Relaxed crystal structures

BaPtP (P-6m2), relaxed in PBEsol:
{"group": "P-6m2", "cell": {"a": 4.123, "c": 4.783}, "sites": [["Ba", "1a", 0, 0, 0], ["Pt", "1d", "1/3", "2/3", 0.5], ["P", "1f", "2/3", "1/3", 0.5]]}

BaNiP (P-6m2), relaxed in r2SCAN:
{"group": "P-6m2", "cell": {"a": 3.973, "c": 4.835}, "sites": [["Ba", "1a", 0, 0, 0], ["Ni", "1d", "1/3", "2/3", 0.5], ["P", "1f", "2/3", "1/3", 0.5]]}

BaTh3P4 (Pm-3m), relaxed in PBEsol:
{"group": "Pm-3m", "cell": {"a": 5.922}, "sites": [["Ba", "1a", 0, 0, 0], ["Th", "3c", 0, 0.5, 0.5], ["P", "1b", 0.5, 0.5, 0.5], ["P", "3d", 0.5, 0, 0]]}
